Relaxed point defects in TaV3C (Pnma)

Each is one defect in a periodic cell, named by the atoms that it adds and removes. Nearby atoms may have rearranged, and its site needn't be the most stable one. Unless it was free, the lattice is the bulk crystal's, which may come from another functional.

One interstitial H atom (C12HTa12V36), relaxed in r2SCAN with the lattice free:
61
Lattice="7.7215 0 0.0015 0 9.1963 0 0.002 0 10.2716" pbc="T T T"
Ta 1.332 0.798 0.205
Ta 1.316 3.83 0.184
Ta 1.332 6.862 0.205
V 4.21 0.766 0.819
V 4.214 3.83 0.818
V 4.21 6.894 0.819
C 2.747 2.302 1.329
C 2.747 5.357 1.329
C 2.743 8.428 1.326
V 6.524 0.765 2.238
V 6.524 3.83 2.237
V 6.524 6.895 2.238
V 0.754 2.301 2.394
V 0.754 5.358 2.394
V 0.755 8.428 2.401
V 4.614 2.298 2.733
V 4.614 5.362 2.733
V 4.615 8.428 2.731
V 2.664 0.765 2.889
V 2.663 3.83 2.89
V 2.664 6.895 2.889
C 6.606 2.298 3.799
C 6.606 5.362 3.799
C 6.605 8.428 3.798
V 0.351 0.764 4.304
V 0.351 3.83 4.306
V 0.351 6.896 4.304
Ta 5.174 0.764 4.938
Ta 5.174 3.83 4.94
Ta 5.174 6.895 4.938
Ta 2.553 2.298 5.317
Ta 2.553 5.362 5.317
Ta 2.555 8.428 5.312
V 7.374 2.298 5.955
V 7.374 5.362 5.955
V 7.371 8.428 5.951
C 1.122 0.764 6.451
C 1.12 3.83 6.461
C 1.122 6.896 6.451
V 5.064 2.3 7.372
V 5.064 5.36 7.372
V 5.06 8.428 7.369
V 3.112 0.764 7.522
V 3.113 3.83 7.525
V 3.112 6.896 7.522
V 6.965 0.77 7.86
V 6.976 3.83 7.872
V 6.965 6.889 7.86
V 1.206 2.293 8.018
V 1.206 5.367 8.018
V 1.213 8.428 7.989
C 4.973 0.767 8.932
C 4.983 3.83 8.935
C 4.973 6.893 8.932
V 3.516 2.3 9.442
V 3.516 5.359 9.442
V 3.514 8.428 9.44
H 0.523 8.428 9.661
Ta 6.413 2.3 10.076
Ta 6.413 5.36 10.076
Ta 6.362 8.428 10.076
